Relaxed surfaces of BiIn3Te2 (I4/mmm)

Miller indices refer to the conventional cell with roughly a = 4.4 Å, c = 19.0 Å. A slab's termination, or an adsorbate's site, needn't be the most stable one. Unless it was free, the lattice is the bulk crystal's, which may come from another functional.

A (110) slab with H added as an adsorbate (3 Bi, 1 H, 9 In and 6 Te atoms), relaxed in RPBE with the first 12 atoms held:
19
Lattice="6.411 0 0 -3.2055 9.4993 0 0 0 20.871" pbc="T T F"
Te 3.206 3.185 5.816
Te 0 6.314 5.816
Bi 0 0 6.142
In 3.206 0 6.071
In 0 3.256 6.077
In 3.206 6.243 6.077
In 0 0 9.186
Bi 3.206 0 9.186
In 3.206 3.143 9.186
Te 0 3.296 9.186
Te 3.206 6.204 9.186
In 0 6.356 9.186
In 3.206 0 12.315
In 0 3.248 12.319
In 3.206 6.251 12.319
Te 3.206 3.21 12.512
Te 0 6.289 12.512
Bi 0 0 12.797
H 0 0 14.627

A (110) slab with H added as an adsorbate (3 Bi, 1 H, 9 In and 6 Te atoms), relaxed in RPBE with the first 12 atoms held:
19
Lattice="6.411 0 0 -3.2055 9.4993 0 0 0 20.871" pbc="T T F"
Te 3.206 3.185 5.816
Te 0 6.314 5.816
Bi 0 0 6.142
In 3.206 0 6.071
In 0 3.256 6.077
In 3.206 6.243 6.077
In 0 0 9.186
Bi 3.206 0 9.186
In 3.206 3.143 9.186
Te 0 3.296 9.186
Te 3.206 6.204 9.186
In 0 6.356 9.186
In 3.206 0.287 12.266
In 0 3.138 12.283
In 3.206 6.262 12.276
Bi 3.206 9.447 12.312
Te 3.206 3.286 12.784
Te 0 6.318 12.854
H 0 5.928 14.497

A (110) slab with OH added as an adsorbate (3 Bi, 1 H, 9 In, 1 O and 6 Te atoms), relaxed in RPBE with the first 12 atoms held:
20
Lattice="6.411 0 0 -3.2055 9.4993 0 0 0 20.871" pbc="T T F"
Te 3.206 3.185 5.816
Te 0 6.314 5.816
Bi 0 0 6.142
In 3.206 0 6.071
In 0 3.256 6.077
In 3.206 6.243 6.077
In 0 0 9.186
Bi 3.206 0 9.186
In 3.206 3.143 9.186
Te 0 3.296 9.186
Te 3.206 6.204 9.186
In 0 6.356 9.186
In 2.744 0.199 12.248
Bi 6.02 0.176 12.247
In 3.192 6.467 12.29
Te 3.125 3.335 12.415
In 0.143 3.562 12.409
Te -0.118 6.473 12.589
O -0.101 2.086 14.01
H 5.448 2.224 14.446

A (110) slab with OH added as an adsorbate (3 Bi, 1 H, 9 In, 1 O and 6 Te atoms), relaxed in RPBE with the first 12 atoms held:
20
Lattice="6.411 0 0 -3.2055 9.4993 0 0 0 20.871" pbc="T T F"
Te 3.206 3.185 5.816
Te 0 6.314 5.816
Bi 0 0 6.142
In 3.206 0 6.071
In 0 3.256 6.077
In 3.206 6.243 6.077
In 0 0 9.186
Bi 3.206 0 9.186
In 3.206 3.143 9.186
Te 0 3.296 9.186
Te 3.206 6.204 9.186
In 0 6.356 9.186
Bi 3.206 9.492 12.176
In 0 3.246 12.289
In 3.206 6.246 12.297
Te 0 6.309 12.417
Te 3.206 3.194 12.458
In 0 9.472 12.67
O 0 9.341 14.738
H 3.206 0.728 15.137

A (110) slab (3 Bi, 9 In and 6 Te atoms), relaxed in RPBE with the first 12 atoms held:
18
Lattice="6.411 0 0 -3.2055 9.4993 0 0 0 20.871" pbc="T T F"
Te 3.206 3.185 5.816
Te 0 6.314 5.816
Bi 0 0 6.142
In 3.206 0 6.071
In 0 3.256 6.077
In 3.206 6.243 6.077
In 0 0 9.186
Bi 3.206 0 9.186
In 3.206 3.143 9.186
Te 0 3.296 9.186
Te 3.206 6.204 9.186
In 0 6.356 9.186
Bi 0 0 12.25
In 3.206 0 12.28
In 0 3.254 12.283
In 3.206 6.245 12.283
Te 3.206 3.186 12.565
Te 0 6.313 12.571

A (001) slab (2 Bi, 6 In and 4 Te atoms), relaxed in r2SCAN+rVV10:
12
Lattice="4.3978 0 0 0 4.3978 0 0 0 30.01" pbc="T T F"
Te 0 0 7.073
In 2.199 2.199 7.435
In 0 0 10.158
Bi 2.199 2.199 10.478
Te 0 0 13.503
In 2.199 2.199 13.532
In 0 0 16.478
Te 2.199 2.199 16.507
Bi 0 0 19.532
In 2.199 2.199 19.852
In 0 0 22.575
Te 2.199 2.199 22.937

A (001) slab with In2Te2 beyond the crystal's formula (1 Bi, 5 In and 4 Te atoms), relaxed in r2SCAN+rVV10:
10
Lattice="4.3978 0 0 0 4.3978 0 0 0 26.8036" pbc="T T F"
Te 2.199 2.199 7.154
In 0 0 7.335
In 2.199 2.199 10.236
Te 0 0 10.282
In 0 0 13.402
Bi 2.199 2.199 13.402
Te 0 0 16.521
In 2.199 2.199 16.568
In 0 0 19.469
Te 2.199 2.199 19.65

A (001) slab with In6Te4 beyond the crystal's formula (2 Bi, 12 In and 8 Te atoms), relaxed in r2SCAN+rVV10:
22
Lattice="4.3978 0 0 0 8.7956 0 0 0 32.9465" pbc="T T F"
In 4.391 6.591 7.985
Te 0.003 0.122 10.15
Te 0.003 4.264 10.151
In 2.198 6.59 10.239
In 2.199 2.192 10.436
Te 2.199 6.603 13.162
In 0 0 13.337
In 0 4.412 13.335
Te 2.2 2.203 13.367
In 2.199 6.6 16.439
Bi 0 0.004 16.473
In 2.199 2.203 16.508
Bi 0 4.402 16.474
In 0 0.014 19.612
In 0 4.397 19.609
Te 2.2 6.601 19.58
Te 2.199 2.205 19.785
In 2.199 6.59 22.511
In 2.198 2.192 22.707
Te 0.003 4.52 22.796
Te 0.003 8.662 22.795
In 4.391 2.193 24.962

A (001) slab with BiIn beyond the crystal's formula (2 Bi, 4 In and 2 Te atoms), relaxed in r2SCAN+rVV10:
8
Lattice="4.3978 0 0 0 4.3978 0 0 0 23.7033" pbc="T T F"
Bi 0 0 7.157
In 2.199 2.199 7.46
In 0 0 10.165
Te 2.199 2.199 10.472
Te 0 0 13.232
In 2.199 2.199 13.538
In 0 0 16.243
Bi 2.199 2.199 16.546

A (001) slab with In2 beyond the crystal's formula (2 Bi, 8 In and 4 Te atoms), relaxed in r2SCAN+rVV10:
14
Lattice="6.2194 0 0 0 6.2194 0 0 0 26.8036" pbc="T T F"
In 1.554 4.888 8.077
Te 6.129 0.346 10.164
Te 3.2 3.209 10.161
In 3.145 0.215 10.374
In 6.183 3.34 10.374
In 0.001 0.195 13.405
Bi 3.111 0.238 13.401
Bi 0 3.315 13.401
In 3.109 3.357 13.401
In 3.074 0.215 16.428
In 0.035 3.34 16.428
Te 0.091 0.345 16.644
Te 3.019 3.209 16.641
In 4.664 4.885 18.727

A (001) slab with Bi2In4 beyond the crystal's formula (4 Bi, 10 In and 4 Te atoms), relaxed in r2SCAN+rVV10:
18
Lattice="4.3978 0 0 0 8.7956 0 0 0 29.8462" pbc="T T F"
In 1.955 0.212 8.064
Bi 4.153 4.416 9.956
Bi 4.153 8.772 10.287
In 1.955 6.508 10.411
In 1.955 2.328 10.488
In 4.153 4.415 13.027
In 4.153 0.044 13.342
Te 1.955 2.244 13.448
Te 1.955 6.602 13.412
Te 4.153 4.353 16.399
Te 4.153 8.79 16.434
In 1.955 6.553 16.504
In 1.955 2.182 16.819
In 4.153 0.089 19.435
In 4.153 4.269 19.358
Bi 1.955 6.621 19.559
Bi 1.955 2.181 19.89
In 4.153 6.385 21.783

A (110) slab with CO added as an adsorbate (3 Bi, 1 C, 9 In, 1 O and 6 Te atoms), relaxed in RPBE with the first 12 atoms held:
20
Lattice="6.411 0 0 -3.2055 9.4993 0 0 0 20.871" pbc="T T F"
Te 3.206 3.185 5.816
Te 0 6.314 5.816
Bi 0 0 6.142
In 3.206 0 6.071
In 0 3.256 6.077
In 3.206 6.243 6.077
In 0 0 9.186
Bi 3.206 0 9.186
In 3.206 3.143 9.186
Te 0 3.296 9.186
Te 3.206 6.204 9.186
In 0 6.356 9.186
Bi 6.402 0.001 12.249
In 3.193 -0.001 12.28
In 0.001 3.253 12.288
In 3.201 6.247 12.282
Te 3.202 3.189 12.571
Te -0.004 6.312 12.578
C -0.853 3.872 16.692
O -1.452 4.614 17.315

A (110) slab with CO2H added as an adsorbate (3 Bi, 1 C, 1 H, 9 In, 2 O and 6 Te atoms), relaxed in RPBE with the first 12 atoms held:
22
Lattice="6.411 0 0 -3.2055 9.4993 0 0 0 20.871" pbc="T T F"
Te 3.206 3.185 5.816
Te 0 6.314 5.816
Bi 0 0 6.142
In 3.206 0 6.071
In 0 3.256 6.077
In 3.206 6.243 6.077
In 0 0 9.186
Bi 3.206 0 9.186
In 3.206 3.143 9.186
Te 0 3.296 9.186
Te 3.206 6.204 9.186
In 0 6.356 9.186
In 3.1 0 12.327
In -0.019 3.256 12.307
In 3.187 6.243 12.307
Te 3.175 3.203 12.503
Te -0.031 6.297 12.503
Bi 6.331 0 12.744
C 6.35 0 15.139
O 1.232 0 15.588
O 5.38 0 15.863
H 1.205 0 16.572

A (110) slab with CO2H added as an adsorbate (3 Bi, 1 C, 1 H, 9 In, 2 O and 6 Te atoms), relaxed in RPBE with the first 12 atoms held:
22
Lattice="6.411 0 0 -3.2055 9.4993 0 0 0 20.871" pbc="T T F"
Te 3.206 3.185 5.816
Te 0 6.314 5.816
Bi 0 0 6.142
In 3.206 0 6.071
In 0 3.256 6.077
In 3.206 6.243 6.077
In 0 0 9.186
Bi 3.206 0 9.186
In 3.206 3.143 9.186
Te 0 3.296 9.186
Te 3.206 6.204 9.186
In 0 6.356 9.186
Bi 3.224 9.325 12.205
In 3.226 0.008 12.32
In -0.024 3.14 12.312
Te 3.194 3.241 12.424
Te -0.024 6.308 12.443
In 2.913 6.215 12.982
H -1.355 6.313 15.172
C 3.138 6.341 15.3
O -2.04 6.361 15.873
O 2.129 6.393 15.964
